Relaxed structures from a DFT study of Mg on In's site at the I2 stacking fault on (0001) in InN (P63mc)

They can include metastable forms and reference structures, such as a clean host or a free molecule. Learned potentials proposed many of the starting structures, and made any amorphous part.

A guest at one site (In95MgN96, charge -1), relaxed in r2SCAN:
192
Lattice="10.6427 -6.1446 0 0 12.2892 0 -1.7738 -1.0241 22.9259" pbc="T T T"
N 0 0.001 2.098
N 5.322 -3.072 2.154
N 8.869 -3.071 2.154
N 3.548 0.001 2.154
N 7.095 0.001 2.157
N 1.774 3.074 2.154
N 5.32 3.073 2.154
N 8.869 3.073 2.154
N 0 6.147 2.154
N 3.547 6.146 2.157
N 7.095 6.146 2.154
N 1.774 9.217 2.154
In 8.898 -5.137 2.812
In 7.099 -2.051 2.838
In 3.545 -2.046 2.835
In 1.744 1.008 2.812
In 5.316 1.023 2.838
In 8.87 1.03 2.838
In 0 4.095 2.834
In 3.543 4.094 2.838
In 7.097 4.099 2.834
In 1.773 7.175 2.838
In 5.326 7.168 2.838
In 0 10.276 2.812
N 8.869 -5.119 5.002
N 3.548 -2.047 5.01
N 7.094 -2.047 5.012
N 1.774 1.025 5.002
N 5.322 1.025 5.012
N 8.869 1.024 5.012
N 0 4.098 5.01
N 3.548 4.098 5.012
N 7.094 4.097 5.01
N 1.774 7.169 5.012
N 5.321 7.17 5.012
N 0 10.242 5.002
In 5.321 -3.071 5.698
In 8.869 -3.076 5.692
In 0 0.001 5.688
In 3.543 0.003 5.693
In 7.095 0.001 5.699
In 1.773 3.069 5.693
In 5.322 3.074 5.698
In 8.873 3.076 5.692
In 0 6.145 5.698
In 3.548 6.146 5.699
In 7.099 6.148 5.692
In 1.77 9.22 5.692
N 5.322 -3.071 7.871
N 8.869 -3.071 7.868
N 0 0.001 7.865
N 3.547 0.001 7.868
N 7.095 0.001 7.872
N 1.773 3.073 7.868
N 5.321 3.073 7.871
N 8.869 3.073 7.868
N 0 6.146 7.871
N 3.548 6.145 7.872
N 7.095 6.146 7.868
N 1.774 9.218 7.868
In 8.87 -5.12 8.561
In 3.547 -2.047 8.563
In 7.096 -2.047 8.564
In 1.773 1.025 8.562
In 5.32 1.024 8.564
In 8.869 1.026 8.564
In 0 4.097 8.563
In 3.546 4.097 8.564
In 7.096 4.098 8.562
In 1.774 7.171 8.564
In 5.322 7.169 8.564
In 0 10.243 8.561
N 8.869 -5.119 10.738
N 3.548 -2.048 10.741
N 7.095 -2.047 10.741
N 1.773 1.025 10.74
N 5.32 1.025 10.741
N 8.869 1.026 10.741
N 0 4.098 10.741
N 3.547 4.097 10.741
N 7.095 4.097 10.739
N 1.774 7.17 10.741
N 5.322 7.169 10.741
N 0 10.242 10.738
In 7.096 -4.095 11.445
In 1.774 -1.023 11.444
In 5.321 -1.023 11.447
In 8.869 -1.023 11.447
In 0 2.05 11.444
In 3.547 2.049 11.447
In 7.094 2.049 11.445
In 1.773 5.122 11.447
In 5.321 5.121 11.445
In 8.869 5.122 11.442
In 0 8.194 11.445
In 3.548 8.194 11.447
N 7.095 -4.095 13.618
N 1.774 -1.024 13.618
N 5.321 -1.023 13.621
N 8.869 -1.023 13.621
N -0.001 2.05 13.618
N 3.547 2.049 13.621
N 7.094 2.049 13.618
N 1.773 5.121 13.621
N 5.32 5.121 13.618
N 8.869 5.121 13.615
N 0.001 8.194 13.618
N 3.548 8.193 13.621
In 5.322 -3.072 14.327
In 8.869 -3.072 14.327
In -0.001 0.001 14.322
In 3.546 0 14.327
In 7.095 0.002 14.327
In 1.772 3.073 14.327
In 5.321 3.073 14.327
In 8.868 3.073 14.322
In 0 6.147 14.327
In 3.548 6.145 14.327
In 7.095 6.145 14.322
In 1.773 9.218 14.327
N 5.322 -3.072 16.492
N 8.868 -3.073 16.492
N -0.001 0.001 16.484
N 3.546 0 16.492
N 7.095 0.002 16.492
N 1.772 3.072 16.492
N 5.322 3.074 16.492
N 8.868 3.074 16.484
N 0 6.147 16.492
N 3.548 6.145 16.492
N 7.095 6.145 16.484
N 1.772 9.218 16.492
In 7.096 -4.101 17.198
In 1.768 -1.021 17.198
In 5.321 -1.023 17.195
In 8.869 -1.024 17.194
In -0.001 2.044 17.198
In 3.548 2.049 17.194
In 7.099 2.052 17.198
In 1.773 5.121 17.195
In 5.326 5.123 17.198
In 8.869 5.121 17.194
In -0.005 8.197 17.198
In 3.547 8.194 17.194
N 8.869 5.121 19.343
N 7.097 -4.102 19.359
N 1.767 -1.021 19.358
N 5.321 -1.023 19.359
N 8.869 -1.022 19.358
N -0.002 2.042 19.358
N 3.546 2.048 19.358
N 7.1 2.054 19.358
N 1.773 5.121 19.359
N 5.328 5.123 19.359
N -0.005 8.199 19.358
N 3.549 8.193 19.358
In 5.326 -3.075 20.06
In 8.869 -3.073 20.058
In -0.014 -0.007 20.098
In 3.542 -0.002 20.06
In 7.095 0.007 20.06
In 1.768 3.07 20.06
In 5.323 3.074 20.058
In 8.869 3.089 20.098
In 3.553 6.143 20.06
In 7.109 6.137 20.099
In -0.001 6.152 20.06
In 1.772 9.219 20.058
N 5.329 -3.074 22.225
N 8.869 -3.067 22.221
N -0.045 -0.025 22.242
N 3.541 -0.005 22.225
N 7.093 0.009 22.225
N 1.766 3.071 22.225
N 5.318 3.071 22.221
N 8.869 3.125 22.242
N 3.553 6.14 22.225
N 7.14 6.12 22.243
N 0.002 6.153 22.225
N 1.777 9.216 22.221
In 3.548 -4.096 22.909
In 7.106 -4.133 22.904
Mg -1.774 -1.023 22.915
In 1.736 -1.014 22.904
In 5.321 -1.023 22.912
In 8.869 -1.022 22.909
In -0.011 2.011 22.904
In 3.546 2.049 22.909
In 7.122 2.077 22.904
In 1.774 5.121 22.912
In 5.359 5.131 22.904
In -0.027 8.222 22.904
